Relaxed surfaces of Sr3BP3 (P63/m)

Miller indices refer to the conventional cell with roughly a = 8.4 Å, c = 6.1 Å. A slab's termination, or an adsorbate's site, needn't be the most stable one. Unless it was free, the lattice is the bulk crystal's, which may come from another functional.

A (0001) slab (4 B, 12 P and 12 Sr atoms), relaxed in r2SCAN:
28
Lattice="8.4415 0 0 -4.2207 7.3105 0 0 0 24.692" pbc="T T F"
P -0.909 3.104 7.662
B 0 4.874 7.655
P 1.988 4.971 7.662
P -1.078 6.546 7.662
Sr 5.789 0.544 7.771
Sr 1.797 2.025 7.771
Sr 5.075 4.742 7.771
P 5.371 0.83 10.806
P 2.254 2.244 10.806
B 4.221 2.437 10.79
Sr -0.842 2.704 10.786
P 5.038 4.237 10.806
Sr 2.3 5.229 10.786
Sr -1.458 6.687 10.786
Sr 5.679 0.623 13.906
Sr 1.921 2.081 13.906
P -0.817 3.074 13.886
Sr 5.063 4.606 13.906
B 0 4.874 13.902
P 1.967 5.066 13.886
P -1.15 6.481 13.886
Sr -0.855 2.569 16.921
Sr 2.423 5.286 16.921
Sr -1.569 6.766 16.921
P 5.299 0.764 17.03
P 2.233 2.339 17.03
B 4.221 2.437 17.037
P 5.13 4.207 17.03

A (11-20) slab (6 B, 18 P and 18 Sr atoms), relaxed in r2SCAN:
42
Lattice="6.1947 0 0 0 14.6211 0 0 0 28.0622" pbc="T T F"
P 4.646 10.204 8.282
B 4.646 11.981 8.311
Sr 1.549 10.078 8.599
P 4.646 13.731 8.608
Sr 1.549 14.011 9.068
Sr 1.549 4.996 9.468
P 1.549 2.1 9.781
Sr 4.646 2.138 9.893
P 4.646 5.073 9.936
Sr 4.646 7.852 10.44
P 1.549 8.135 10.718
P 1.549 11.572 11.079
Sr 4.646 11.982 11.197
B 4.646 4.887 11.91
B 1.549 9.727 11.87
P 4.646 3.114 12.732
Sr 1.549 2.626 12.75
P 4.646 6.527 13.049
Sr 1.549 6.615 13.364
P 1.549 9.567 13.831
Sr 1.549 12.62 13.834
Sr 4.646 9.312 14.228
P 4.646 12.364 14.231
Sr 4.646 0.696 14.698
P 1.549 0.784 15.014
P 1.549 4.197 15.331
Sr 4.646 4.685 15.312
B 1.549 2.423 16.153
B 4.646 12.205 16.192
Sr 1.549 9.95 16.866
P 4.646 10.36 16.984
P 4.646 13.797 17.344
Sr 1.549 14.08 17.622
P 1.549 2.237 18.127
Sr 1.549 5.173 18.169
P 4.646 5.211 18.281
Sr 4.646 2.314 18.595
Sr 4.646 7.92 18.994
P 1.549 8.201 19.455
Sr 4.646 11.854 19.463
B 1.549 9.951 19.752
P 1.549 11.728 19.78

A (21-30) slab (8 B, 24 P and 24 Sr atoms), relaxed in r2SCAN with the first 18 atoms held:
56
Lattice="6.1947 0 0 0 22.3341 0 0 0 27.3736" pbc="T T F"
P 4.646 12.535 11.885
Sr 1.549 12.669 12.26
Sr 4.646 6.474 12.351
P 1.549 6.609 12.725
B 4.646 3.191 13.226
P 1.549 15.405 13.28
Sr 1.549 0.884 13.629
Sr 4.646 15.148 13.583
P 4.646 1.275 13.7
P 1.549 9.892 13.674
Sr 4.646 10.283 13.745
Sr 1.549 18.353 13.79
B 1.549 7.976 14.147
P 4.646 18.096 14.094
P 4.646 4.558 14.648
Sr 1.549 4.693 15.023
Sr 4.646 20.832 15.114
P 1.549 20.966 15.488
P 4.646 16.858 7.925
Sr 1.549 16.86 8.209
B 4.646 18.622 8.206
P 4.646 20.313 8.727
Sr 4.646 14.193 9.397
Sr 1.549 20.671 9.38
P 1.549 14.556 9.942
P 4.646 9.326 10.392
P 1.549 0.865 10.567
Sr 4.646 0.942 10.74
Sr 1.549 3.808 10.929
P 1.549 17.876 10.903
Sr 1.549 8.896 10.977
B 4.646 10.987 10.973
Sr 4.646 18.248 11.075
P 4.646 3.805 11.33
B 1.549 15.933 11.371
P 1.549 7.408 16.005
B 4.646 17.519 15.992
Sr 1.549 15.278 16.341
P 1.549 1.921 16.431
P 4.646 15.552 16.437
Sr 4.646 2.349 16.544
Sr 4.646 7.18 16.537
Sr 1.549 10.241 16.679
P 4.646 10.23 16.675
B 1.549 0.04 16.917
P 4.646 18.84 17.416
Sr 1.549 19.234 17.836
Sr 4.646 12.77 17.907
P 1.549 12.993 18.467
P 1.549 21.87 18.832
B 1.549 14.648 19.118
Sr 4.646 16.572 19.171
Sr 1.549 2.468 19.382
Sr 4.646 22.016 19.446
P 4.646 2.528 19.515
P 1.549 16.391 19.459

A (12-30) slab (8 B, 24 P and 24 Sr atoms), relaxed in r2SCAN with the first 21 atoms held:
56
Lattice="6.1947 0 0 0 22.3341 0 0 0 27.1441" pbc="T T F"
P 1.549 11.362 11.506
P 1.549 17.346 11.492
P 4.646 4.778 11.614
Sr 1.549 8.443 11.574
Sr 1.549 4.388 11.693
Sr 4.646 11.236 11.883
B 1.549 19.144 12.305
B 4.646 14.358 13.226
Sr 1.549 22.265 13.649
Sr 4.646 6.779 13.838
P 1.549 6.389 13.918
Sr 4.646 2.724 13.957
P 4.646 16.155 14.039
P 4.646 22.139 14.026
P 1.549 2.988 14.255
Sr 1.549 16.419 14.337
P 1.549 19.338 14.269
P 4.646 12.755 14.377
Sr 1.549 12.365 14.456
Sr 4.646 19.212 14.646
B 1.549 4.786 15.068
Sr 1.549 5.937 7.951
P 4.646 0.054 8.281
P 1.549 9.694 8.385
B 4.646 20.615 8.359
P 4.646 6.259 8.484
Sr 4.646 9.107 8.516
Sr 1.549 0.432 8.73
P 4.646 18.86 8.659
P 1.549 3.24 8.849
Sr 4.646 3.32 8.996
Sr 1.549 18.823 8.99
B 1.549 10.694 9.834
B 4.646 6.369 10.483
Sr 1.549 14.347 10.746
P 1.549 20.746 11.118
Sr 4.646 17.05 11.245
Sr 4.646 21.252 11.214
P 4.646 8.234 11.262
P 4.646 14.148 11.256
B 4.646 0.025 16.011
Sr 1.549 7.8 16.546
P 4.646 7.89 16.638
Sr 4.646 14.696 16.561
P 4.646 1.803 16.808
Sr 4.646 10.665 16.866
P 1.549 14.649 16.886
P 1.549 4.944 17.02
P 4.646 20.702 17.08
Sr 1.549 2.038 17.182
B 1.549 12.903 17.247
P 1.549 11.134 17.286
Sr 4.646 4.979 17.481
Sr 1.549 20.344 17.548
Sr 4.646 0.211 19.372
P 1.549 0.112 19.465
